Relaxed crystal structures

LuSBr (Pmmn), relaxed in HSE06:
{"group": "Pmmn", "origin": 2, "cell": {"a": 3.968, "b": 5.264, "c": 9.33}, "sites": [["Lu", "2b", 0.25, 0.75, 0.1206], ["S", "2a", 0.25, 0.25, 0.074], ["Br", "2a", 0.25, 0.25, 0.6724]]}

LuSI (Pmmn), relaxed in HSE06:
{"group": "Pmmn", "origin": 2, "cell": {"a": 4.099, "b": 5.252, "c": 10.187}, "sites": [["Lu", "2b", 0.25, 0.75, 0.1087], ["S", "2a", 0.25, 0.25, 0.0625], ["I", "2a", 0.25, 0.25, 0.6774]]}

LuSeI (Pmmn), relaxed in HSE06:
{"group": "Pmmn", "origin": 2, "cell": {"a": 4.151, "b": 5.549, "c": 9.999}, "sites": [["Lu", "2b", 0.25, 0.75, 0.1126], ["Se", "2a", 0.25, 0.25, 0.0775], ["I", "2a", 0.25, 0.25, 0.672]]}

LuTeBr (Pmmn), relaxed in HSE06:
{"group": "Pmmn", "origin": 2, "cell": {"a": 4.16, "b": 6.015, "c": 8.867}, "sites": [["Lu", "2b", 0.25, 0.75, 0.135], ["Te", "2a", 0.25, 0.25, 0.1136], ["Br", "2a", 0.25, 0.25, 0.6579]]}

Lu2TeSI2 (P21/m), relaxed in HSE06:
{"group": "P2_1/m", "cell": {"a": 11.209, "b": 4.178, "c": 10.271, "beta": 93.41}, "sites": [["Lu", "2e", 0.1121, 0.25, 0.1202], ["Lu", "2e", 0.6502, 0.25, 0.0965], ["S", "2e", 0.8807, 0.25, 0.046], ["Te", "2e", 0.3808, 0.25, 0.115], ["I", "2e", 0.0999, 0.75, 0.3287], ["I", "2e", 0.6818, 0.75, 0.3034]]}

Lu2TeSIBr (P21/m), relaxed in HSE06:
{"group": "P2_1/m", "cell": {"a": 11.197, "b": 4.123, "c": 10.136, "beta": 96.52}, "sites": [["Lu", "2e", 0.1182, 0.25, 0.1238], ["Lu", "2e", 0.6542, 0.25, 0.0976], ["S", "2e", 0.8826, 0.25, 0.047], ["Te", "2e", 0.3875, 0.25, 0.122], ["I", "2e", 0.1136, 0.75, 0.3372], ["Br", "2e", 0.6938, 0.75, 0.2801]]}

LuCuI4 (Pc), relaxed in HSE06:
{"group": "Pc", "cell": {"a": 7.233, "b": 9.41, "c": 7.494, "beta": 94.67}, "sites": [["Lu", "2a", 0, 0.132, 0.25], ["Cu", "2a", 0.4428, 0.7283, 0.6755], ["I", "2a", 0.2373, 0.1137, 0.938], ["I", "2a", 0.778, 0.1058, 0.5651], ["I", "2a", 0.2534, 0.3411, 0.4264], ["I", "2a", 0.7528, 0.3479, 0.0813]]}

LuAgI4 (P2/c), relaxed in HSE06:
{"group": "P2/c", "cell": {"a": 7.668, "b": 9.38, "c": 7.556, "beta": 98.97}, "sites": [["Ag", "2e", 0, 0.1883, 0.25], ["Lu", "2f", 0.5, 0.3731, 0.25], ["I", "4g", 0.2637, 0.1542, 0.0595], ["I", "4g", 0.2813, 0.3915, 0.5443]]}

NaLuI4 (P2/c), relaxed in HSE06:
{"group": "P2/c", "cell": {"a": 8.001, "b": 9.017, "c": 7.717, "beta": 111.69}, "sites": [["Na", "2e", 0, 0.1123, 0.25], ["Lu", "2f", 0.5, 0.3659, 0.25], ["I", "4g", 0.2453, 0.1461, 0.0224], ["I", "4g", 0.2815, 0.3884, 0.4925]]}

LuCuI4 (P-3), relaxed in HSE06:
{"group": "P-3", "cell": {"a": 7.47, "c": 30.799}, "sites": [["Lu", "2c", 0, 0, 0.251], ["Lu", "2d", "1/3", "2/3", 0.2511], ["Lu", "2d", "1/3", "2/3", 0.5], ["Cu", "6g", 0.6665, -0.0001, 0.0262], ["I", "6g", 0.3333, 0.0001, 0.0596], ["I", "6g", 0.3148, 0.3334, 0.1946], ["I", "6g", 0.0186, 0.3333, 0.3076], ["I", "6g", 0.6481, 0.0001, 0.4435]]}
